Relaxed crystal structures

Bi3TaO7 (P-1), relaxed in r2SCAN:
{"group": "P-1", "cell": {"a": 6.668, "b": 6.979, "c": 7.626, "alpha": 73.2, "beta": 88.99, "gamma": 75.72}, "sites": [["Bi", "2i", 0.267, 0.5359, 0.3719], ["Bi", "2i", 0.2596, 0.4902, 0.8798], ["Bi", "2i", 0.4864, 0.0135, 0.2562], ["Ta", "1a", 0, 0, 0], ["Ta", "1b", 0, 0, 0.5], ["O", "2i", 0.0894, 0.9334, 0.2672], ["O", "2i", 0.1056, 0.6987, 0.6249], ["O", "2i", 0.1008, 0.6979, 0.0294], ["O", "2i", 0.2742, 0.0523, 0.5319], ["O", "2i", 0.2749, 0.0418, 0.9347], ["O", "2i", 0.4743, 0.3806, 0.1889], ["O", "2i", 0.4734, 0.3347, 0.63]]}

PbTh3O7 (P21/m), relaxed in r2SCAN:
{"group": "P2_1/m", "cell": {"a": 6.962, "b": 3.918, "c": 13.328, "beta": 105.52}, "sites": [["Pb", "2e", 0.0788, 0.25, 0.1309], ["Th", "2e", 0.5532, 0.75, 0.1257], ["Th", "2e", 0.3532, 0.75, 0.3753], ["Th", "2e", 0.854, 0.25, 0.3733], ["O", "2e", 0.3798, 0.25, 0.0366], ["O", "2e", 0.748, 0.25, 0.1852], ["O", "2e", 0.2657, 0.75, 0.1835], ["O", "2e", 0.1562, 0.25, 0.3116], ["O", "2e", 0.655, 0.75, 0.3134], ["O", "2e", 0.0533, 0.75, 0.4371], ["O", "2e", 0.5521, 0.25, 0.4374]]}

BeTh3O7 (C2221), relaxed in r2SCAN:
{"group": "C222_1", "cell": {"a": 3.947, "b": 37.773, "c": 3.922}, "sites": [["Be", "4a", 0.2817, 0, 0], ["Th", "4b", 0, 0.9359, 0.25], ["Th", "4b", 0, 0.7872, 0.25], ["Th", "4b", 0, 0.6383, 0.25], ["O", "4b", 0, 0.0252, 0.25], ["O", "4b", 0, 0.1012, 0.25], ["O", "4b", 0, 0.1755, 0.25], ["O", "4b", 0, 0.2501, 0.25], ["O", "4b", 0, 0.3244, 0.25], ["O", "4b", 0, 0.399, 0.25], ["O", "4b", 0, 0.4742, 0.25]]}

Ta3O7F (Cmm2), relaxed in r2SCAN:
{"group": "Cmm2", "cell": {"a": 6.526, "b": 10.492, "c": 7.789}, "sites": [["Ta", "2a", 0, 0, 0.988], ["Ta", "2a", 0, 0, 0.5116], ["Ta", "4e", 0, 0.3025, 0.0129], ["Ta", "4e", 0, 0.3167, 0.5124], ["O", "8f", 0.192, 0.1429, 0.0099], ["O", "8f", 0.1891, 0.1444, 0.5], ["F", "2b", 0, 0.5, -0.0008], ["O", "2b", 0, 0.5, 0.5118], ["O", "4e", 0, 0.3087, 0.2521], ["O", "4e", 0, 0.3038, 0.7587], ["F", "2a", 0, 0, 0.2512], ["O", "2a", 0, 0, 0.7535]]}

Ta3O7F (Imm2), relaxed in r2SCAN:
{"group": "Imm2", "cell": {"a": 6.478, "b": 10.428, "c": 7.916}, "sites": [["Ta", "2a", 0, 0, 0.008], ["Ta", "2a", 0, 0, 0.5092], ["Ta", "4d", 0, 0.3147, 0.9634], ["Ta", "4d", 0, 0.3147, 0.4884], ["O", "8e", 0.1898, 0.1474, -0.0233], ["O", "8e", 0.1901, 0.1478, 0.4815], ["O", "2b", 0, 0.5, 0.9846], ["O", "2b", 0, 0.5, 0.4702], ["F", "4d", 0, 0.3006, 0.2277], ["O", "4d", 0, 0.3108, 0.7268], ["O", "2a", 0, 0, 0.2374], ["O", "2a", 0, 0, 0.7377]]}
